Relaxed crystal structures

CrSbO3 (R3c), relaxed in r2SCAN+rVV10:
{"group": "R3c", "cell": {"a": 5.525, "c": 13.856}, "sites": [["Sb", "6a", 0, 0, 0], ["Cr", "6a", 0, 0, 0.2023], ["O", "18b", 0.4883, 0.0225, 0.9364]]}

Pb2CrOsO6 (R-3), relaxed in r2SCAN+rVV10:
{"group": "R-3", "cell": {"a": 5.554, "c": 13.498}, "sites": [["Pb", "6c", 0, 0, 0.2496], ["Cr", "3a", 0, 0, 0], ["Os", "3b", 0, 0, 0.5], ["O", "18f", 0.0007, 0.465, 0.2497]]}

Mn3Cr2N5 (Cmc21), relaxed in r2SCAN+rVV10:
{"group": "Cmc2_1", "cell": {"a": 15.772, "b": 5.446, "c": 5.21}, "sites": [["Mn", "4a", 0, 0.3105, 0], ["Mn", "8b", 0.2009, 0.3231, -0.0042], ["Cr", "8b", 0.4008, 0.3281, -0.008], ["N", "4a", 0, 0.3248, 0.3949], ["N", "8b", 0.1926, 0.333, 0.3741], ["N", "8b", 0.3976, 0.3608, 0.3466]]}

Mn3CrWN5 (P21), relaxed in r2SCAN+rVV10:
{"group": "P2_1", "cell": {"a": 5.632, "b": 5.342, "c": 8.57, "beta": 109.2}, "sites": [["Mn", "2a", 0.3259, 0.0023, 0.0026], ["W", "2a", 0.9291, 0.0062, 0.2036], ["Cr", "2a", 0.5265, 0.0015, 0.4083], ["Mn", "2a", 0.1487, 0.0022, 0.5958], ["Mn", "2a", 0.7324, 0, 0.7985], ["N", "2a", 0.3204, 0.3879, 0.9866], ["N", "2a", 0.9264, 0.3558, 0.2024], ["N", "2a", 0.5254, 0.3518, 0.4097], ["N", "2a", 0.1482, 0.3925, 0.6106], ["N", "2a", 0.7478, 0.3864, 0.7883]]}

Cr2SbAsO6 (R3), relaxed in r2SCAN+rVV10:
{"group": "R3", "cell": {"a": 4.9, "c": 19.616}, "sites": [["Cr", "3a", 0, 0, 0.3341], ["Cr", "3a", 0, 0, 0.6676], ["As", "3a", 0, 0, 0.0985], ["Sb", "3a", 0, 0, 0.8933], ["O", "9b", 0.3259, -0.0005, 0.0573], ["O", "9b", 0.6513, 0.0006, 0.9439]]}
